Relaxed structures: P4/mbm V3B2(201) on F-43m AlAs(110)

1 cell of V3B2(201) on 2 of AlAs(110), with [010] along [001]; the film is strained by −0.5% and −3.2% in the plane and +0.8% along its normal. The learned potential PET-MAD placed the film on the substrate, for up to three pairs of terminations. DFT then relaxed up to 6 Å on each side of the interface, with the rest of the substrate held and the rest of the film rigid, and the same atoms of each slab alone.

The interface (18 Al, 18 As, 24 B and 36 V atoms), relaxed in r2SCAN+rVV10:
96
Lattice="0 5.6672 0 -8.0146 0 0 0 0 43.2" pbc="T T F"
As -6.015 4.08 7.159
As -2.008 4.08 7.159
Al -4.011 5.238 7.838
Al -0.003 5.238 7.838
Al -6.01 2.849 9.281
Al -2.003 2.849 9.281
As -4.008 1.425 9.394
As -0.001 1.425 9.394
As -6.01 4.222 11.357
As -2.003 4.222 11.357
Al -8.013 5.653 11.397
Al -4.006 5.653 11.397
As -4.007 1.417 13.38
As 0 1.417 13.38
Al -6.011 2.834 13.38
Al -2.004 2.834 13.38
Al -4.007 0 15.384
Al 0 0 15.384
As -6.011 4.25 15.384
As -2.004 4.25 15.384
As -4.007 1.417 17.387
As 0 1.417 17.387
Al -6.011 2.834 17.387
Al -2.004 2.834 17.387
As -2.046 4.301 19.348
Al -4.039 0.059 19.424
As -5.986 4.225 19.394
Al -8 5.621 19.365
Al -2.058 2.796 21.245
As -0.061 1.446 21.297
Al -6.045 2.81 21.411
As -4.017 1.377 21.52
As -6.285 4.586 23.12
As -1.779 4.096 23.357
Al -4.039 5.42 23.532
Al -0.192 0.611 23.573
B -7.286 2.07 24.932
B -3.301 3.607 24.857
V -5.449 3.197 25.062
V -1.419 2.48 25.16
V -7.713 4.214 25.204
V -3.636 1.496 25.349
V -5.953 0.471 25.589
V -1.956 5.304 25.622
B -4.116 4.904 25.722
B -0.104 0.783 25.771
B -5.155 2.059 26.933
B -1.139 3.655 26.943
V -7.325 2.434 27.106
V -3.314 3.271 27.103
V -5.596 4.272 27.349
V -1.577 1.433 27.398
V -3.846 0.42 27.677
V -7.845 5.277 27.669
B -6.006 0.799 27.833
B -1.995 4.902 27.848
B -3.053 2.069 29.008
B -7.056 3.64 29.003
V -5.214 2.443 29.169
V -1.205 3.26 29.174
V -7.477 1.432 29.468
V -3.479 4.272 29.462
V -1.735 0.43 29.759
V -5.742 5.272 29.755
B -3.899 0.809 29.924
B -7.903 4.897 29.919
B -0.945 2.063 31.091
B -4.951 3.642 31.091
V -3.106 2.448 31.253
V -7.115 3.258 31.253
V -5.376 1.438 31.542
V -1.369 4.268 31.541
V -7.649 0.424 31.833
V -3.642 5.282 31.832
B -1.797 0.812 32.002
B -5.804 4.894 32.002
B -6.851 2.064 33.154
B -2.845 3.641 33.154
V -1.002 2.456 33.337
V -5.01 3.25 33.337
V -3.256 1.439 33.65
V -7.263 4.267 33.65
V -5.524 0.433 33.875
V -1.518 5.272 33.874
B -7.712 0.818 34.068
B -3.705 4.888 34.066
V -6.876 2.396 35.326
V -2.868 3.31 35.326
B -4.721 2.075 35.36
B -0.714 3.633 35.362
V -1.157 1.398 35.752
V -5.165 4.31 35.752
V -3.408 0.364 35.886
V -7.416 5.344 35.887
B -5.584 0.788 36.095
B -1.577 4.921 36.092

The strained slab of P4/mbm V3B2(201) alone (24 B and 36 V atoms), relaxed in r2SCAN+rVV10:
60
Lattice="0 5.6672 0 -8.0146 0 0 0 0 25.6" pbc="T T F"
B -7.264 2.059 7.19
B -3.257 3.639 7.19
V -1.445 2.511 7.393
V -5.452 3.187 7.393
V -3.696 1.461 7.528
V -7.704 4.237 7.528
B -0.14 0.793 7.908
B -4.148 4.905 7.908
V -5.978 0.462 7.972
V -1.971 5.237 7.972
B -5.152 2.051 9.224
B -1.144 3.647 9.224
V -7.336 2.438 9.412
V -3.329 3.26 9.412
V -1.594 1.436 9.644
V -5.602 4.262 9.644
V -3.849 0.413 9.952
V -7.856 5.285 9.952
B -6.014 0.803 10.145
B -2.007 4.896 10.144
B -3.058 2.056 11.295
B -7.065 3.642 11.295
V -5.22 2.44 11.459
V -1.212 3.258 11.459
V -7.494 1.435 11.757
V -3.487 4.263 11.756
V -1.744 0.43 12.044
V -5.752 5.268 12.044
B -3.908 0.802 12.212
B -7.915 4.896 12.212
B -0.956 2.059 13.382
B -4.962 3.638 13.382
V -3.118 2.444 13.544
V -7.126 3.254 13.544
V -5.388 1.435 13.833
V -1.38 4.264 13.832
V -7.66 0.42 14.124
V -3.654 5.278 14.123
B -1.808 0.808 14.293
B -5.816 4.89 14.293
B -6.863 2.06 15.444
B -2.856 3.637 15.444
V -1.014 2.452 15.628
V -5.021 3.246 15.628
V -3.267 1.435 15.941
V -7.274 4.263 15.941
V -5.535 0.429 16.166
V -1.529 5.268 16.165
B -7.723 0.814 16.358
B -3.716 4.884 16.357
V -6.887 2.392 17.616
V -2.879 3.306 17.616
B -4.732 2.071 17.651
B -0.725 3.629 17.652
V -1.168 1.394 18.042
V -5.176 4.306 18.043
V -3.419 0.36 18.176
V -7.427 5.34 18.178
B -5.596 0.784 18.386
B -1.589 4.917 18.383
